Relaxed surfaces of MgCdZn2O4 (I-42m)

Miller indices refer to the conventional cell with roughly a = 4.8 Å, c = 9.4 Å. A slab's termination, or an adsorbate's site, needn't be the most stable one. Unless it was free, the lattice is the bulk crystal's, which may come from another functional.

A (110) slab (4 Cd, 4 Mg, 16 O and 8 Zn atoms), relaxed in r2SCAN with the first 16 atoms held:
32
Lattice="5.6784 0 0 -1.7633 5.3977 0 0 0 26.1868" pbc="T T F"
Cd 0 0 10.524
O 0.067 2.181 10.524
Mg 1.958 2.699 10.524
O 1.863 4.657 10.524
O 2.95 1.979 12.053
Zn 2.839 0 12.191
Zn -0.882 2.699 12.191
O -0.771 4.678 12.329
Mg 0 0 13.858
O -0.095 1.958 13.858
Cd 1.958 2.699 13.858
O 2.025 4.88 13.858
O -0.771 4.678 15.387
Zn 2.839 0 15.525
Zn -0.882 2.699 15.525
O 2.95 1.979 15.663
O -0.08 1.95 7.227
O 2.036 4.868 7.227
Mg 5.558 0.088 7.348
Cd 1.79 2.82 7.293
O -0.761 4.67 8.684
Zn 2.841 0.019 8.839
Zn 4.78 2.691 8.839
O 2.938 1.988 8.973
O 0.097 2.149 17.17
Mg 1.968 2.692 17.233
O 1.903 4.638 17.17
Cd -1.748 5.387 17.256
Zn 2.671 0.114 18.616
Zn 4.636 2.823 18.616
O 3.005 1.939 18.723
O -0.663 4.599 19.006

A (102) slab (7 Cd, 7 Mg, 28 O and 14 Zn atoms), relaxed in r2SCAN:
56
Lattice="4.715 0 0 0 13.1697 0 0 0 24.5003" pbc="T T F"
O 3.855 8.148 7.227
O 3.421 4.95 7.296
O 3.569 1.406 7.419
Cd 4.573 3.219 7.399
O 3.589 11.37 7.405
Mg 4.64 9.825 7.458
Zn 4.489 6.447 7.574
Zn 4.484 12.983 7.634
Cd 2.389 8.102 8.841
Mg 2.357 1.512 8.937
Zn 2.36 4.783 8.943
Zn 2.382 11.391 8.938
O 1.289 13.038 8.859
O 1.281 3.14 9.048
O 1.124 6.326 8.983
O 1.132 9.87 8.951
O 3.657 4.786 10.477
O 3.431 1.606 10.604
Zn 0.01 3.116 10.595
Mg 0.024 6.42 10.623
Zn 0.014 9.698 10.599
O 3.475 11.237 10.617
O 3.64 8.041 10.684
Cd 0.015 13.024 10.66
O 1.307 9.682 12.103
O 1.097 2.961 12.247
Zn 2.384 8.015 12.217
Zn 2.384 1.444 12.283
Cd 2.382 4.729 12.25
O 1.097 6.498 12.254
Mg 2.387 11.314 12.25
O 1.307 12.946 12.397
O 3.64 1.417 13.816
Cd 0.015 9.604 13.84
Mg 0.024 3.039 13.878
Zn 0.01 6.343 13.905
O 3.431 7.852 13.897
O 3.475 11.391 13.883
Zn 0.014 12.93 13.902
O 3.657 4.672 14.023
O 1.124 3.133 15.517
O 1.281 6.318 15.452
O 1.132 12.758 15.549
Zn 2.36 4.676 15.557
Mg 2.357 7.947 15.564
O 1.289 9.59 15.642
Zn 2.382 11.237 15.563
Cd 2.389 1.357 15.66
Zn 4.489 3.011 16.926
Zn 4.484 9.646 16.867
Mg 4.64 12.803 17.043
Cd 4.573 6.239 17.102
O 3.569 8.052 17.082
O 3.589 11.258 17.096
O 3.421 4.509 17.204
O 3.855 1.311 17.273

A (114) slab (6 Cd, 6 Mg, 24 O and 12 Zn atoms), relaxed in r2SCAN with the first 16 atoms held:
48
Lattice="6.668 0 0 3.334 8.0988 0 0 0 24.8022" pbc="T T F"
Cd 3.334 5.354 10.989
Mg 6.668 5.354 10.989
O 3.334 7.536 10.975
O 6.668 7.309 11.131
O 1.805 1.913 11.872
O 4.863 1.913 11.872
Zn 5.001 8.031 11.935
Zn 8.335 8.031 11.935
Mg 3.334 2.609 12.882
Cd 6.668 2.609 12.882
O 6.668 4.791 12.867
O 3.334 4.564 13.023
Zn 5.001 5.286 13.828
Zn 8.335 5.286 13.828
O 4.863 7.267 13.764
O 8.473 7.267 13.764
O 6.669 5.339 6.694
O 3.335 5.126 6.947
Zn 4.95 6.132 7.032
Zn 8.389 6.132 7.032
O 4.862 7.672 8.04
O 8.475 7.671 8.041
Cd 6.668 3.831 8.057
Mg 3.335 4.154 8.556
Cd 3.334 0.049 8.95
Mg 6.669 0.091 9.008
O 3.334 2.306 9.089
O 6.668 2.077 9.204
O 5.062 4.558 9.842
O 8.274 4.558 9.842
Zn 1.683 2.532 10.085
Zn 4.986 2.532 10.085
O 3.336 2.037 14.762
Cd 6.674 7.92 14.845
Mg 3.329 7.99 14.759
O 6.675 1.861 14.921
O 5.149 4.535 15.693
O 8.256 4.558 15.702
Zn 1.695 2.579 15.758
Zn 4.981 2.559 15.754
Mg 6.7 5.344 16.512
Cd 3.399 5.436 16.552
O 3.188 7.456 16.607
O 6.557 7.159 16.894
Zn 6.654 1.005 17.514
O 1.693 1.819 17.55
Zn 3.324 0.82 17.576
O 4.937 1.827 17.556
